Relaxed surfaces of SnPdF8 (P-1)

Miller indices refer to the conventional cell with roughly a = 5.6 Å, b = 6.9 Å, c = 7.4 Å, alpha = 92.3°, beta = 68.2°, gamma = 90.0°. A slab's termination, or an adsorbate's site, needn't be the most stable one. Unless it was free, the lattice is the bulk crystal's, which may come from another functional.

A (100) slab (48 F, 6 Pd and 6 Sn atoms), relaxed in r2SCAN+rVV10:
60
Lattice="6.8342 0 0 -0.3357 7.3569 0 0 0 29.3613" pbc="T T F"
F 1.948 0.713 7.118
F 3.017 3.507 7.694
F 0.373 3.087 7.882
F 1.395 5.562 8.152
F 5.327 5.151 8.541
F 6.603 0.407 8.808
Sn 1.791 0.153 8.893
Pd 1.695 3.819 8.942
F 3.49 7.322 9.026
F 4.904 2.478 9.471
F 2.02 2.054 9.677
F 3.1 4.598 10.129
Pd 5.23 0.721 10.228
F 0.3 4.142 10.339
Sn 5.123 4.393 10.251
F 1.249 6.763 10.606
F 5.2 6.331 11.007
F 6.564 1.457 11.276
F 3.91 1.039 11.48
F 4.973 3.785 12.018
F 1.983 2.992 12.235
F 3.041 5.75 12.782
F 0.388 5.326 12.985
F 1.745 0.458 13.255
F 5.693 0.032 13.641
F 6.653 2.648 13.926
Sn 1.834 2.395 14.005
Pd 1.719 6.067 14.033
F 3.859 2.196 14.144
F 4.931 4.733 14.59
F 2.055 4.306 14.772
F 3.127 6.843 15.217
Pd 5.266 2.972 15.329
F 0.333 6.391 15.435
Sn 5.152 6.644 15.357
F 1.628 1.651 15.72
F 5.576 1.224 16.106
F 6.598 3.713 16.377
F 3.945 3.289 16.58
F 5.003 6.047 17.127
F 2.013 5.254 17.344
F 3.411 0.643 17.881
F 0.757 0.225 18.086
F 1.786 2.708 18.354
F 5.737 2.277 18.755
F -0.148 4.897 19.022
Pd 2.092 0.962 19.134
Sn 1.863 4.646 19.111
F 3.886 4.442 19.232
F 4.965 6.985 19.685
F 2.082 6.561 19.89
F 3.496 1.717 20.336
Pd 5.291 5.22 20.419
Sn 5.531 1.529 20.469
F 0.718 1.275 20.553
F 1.659 3.888 20.82
F 5.591 3.477 21.209
F -0.221 5.952 21.479
F 3.969 5.532 21.667
F 5.373 0.969 22.244

A (100) slab (64 F, 8 Pd and 8 Sn atoms), relaxed in r2SCAN+rVV10 with the first 30 atoms held:
80
Lattice="6.8342 0 0 -0.3357 7.3569 0 0 0 34.455" pbc="T T F"
F 6.652 2.649 13.928
Sn 1.833 2.393 14.004
Pd 1.719 6.065 14.031
F 3.859 2.196 14.147
F 4.929 4.735 14.592
F 2.057 4.304 14.769
F 3.127 6.843 15.214
Pd 5.266 2.974 15.33
F 0.333 6.39 15.433
Sn 5.152 6.646 15.357
F 1.627 1.65 15.72
F 5.578 1.226 16.106
F 6.599 3.716 16.376
F 3.944 3.291 16.581
F 5.003 6.05 17.128
F 2.02 5.249 17.327
F 3.415 0.651 17.874
F 0.76 0.226 18.079
F 1.782 2.716 18.349
F 5.732 2.292 18.735
F -0.144 4.909 19.022
Pd 2.093 0.968 19.125
Sn 1.871 4.653 19.098
F 3.897 4.456 19.241
F 4.967 6.995 19.686
F 2.095 6.564 19.863
F 3.5 1.746 20.308
Pd 5.304 5.233 20.424
F 0.707 1.293 20.527
Sn 5.526 1.549 20.451
F 1.948 0.708 7.114
F 3.017 3.504 7.692
F 0.373 3.083 7.879
F 1.394 5.558 8.149
F 5.326 5.149 8.541
F 6.603 0.406 8.806
Sn 1.79 0.149 8.89
Pd 1.694 3.815 8.94
F 3.489 7.32 9.024
F 4.904 2.476 9.47
F 2.022 2.049 9.674
F 3.099 4.592 10.129
Pd 5.23 0.718 10.227
F 0.299 4.137 10.338
Sn 5.122 4.39 10.251
F 1.248 6.759 10.603
F 5.202 6.329 11.007
F 6.564 1.455 11.275
F 3.911 1.037 11.48
F 4.972 3.783 12.018
F 1.983 2.991 12.234
F 3.04 5.748 12.779
F 0.387 5.323 12.983
F 1.744 0.457 13.254
F 5.695 0.033 13.641
F 1.664 3.909 20.814
F 5.615 3.485 21.201
F -0.198 5.976 21.472
F 3.983 5.551 21.676
F 5.377 0.951 22.221
F 2.387 0.159 22.437
F 3.448 2.905 22.975
F 0.795 2.487 23.18
F 1.822 4.97 23.448
F 5.776 4.54 23.852
F -0.11 7.162 24.117
Pd 2.13 3.224 24.228
Sn 1.901 6.909 24.204
F 3.924 6.707 24.326
F 5.338 1.893 24.781
F 2.456 1.466 24.985
F 3.535 3.979 25.431
Pd 5.665 0.127 25.515
F 0.757 3.536 25.649
Sn 5.57 3.793 25.565
F 1.698 6.15 25.914
F 5.63 5.741 26.306
F 0.152 0.859 26.576
F 4.342 0.438 26.763
F 5.411 3.234 27.341
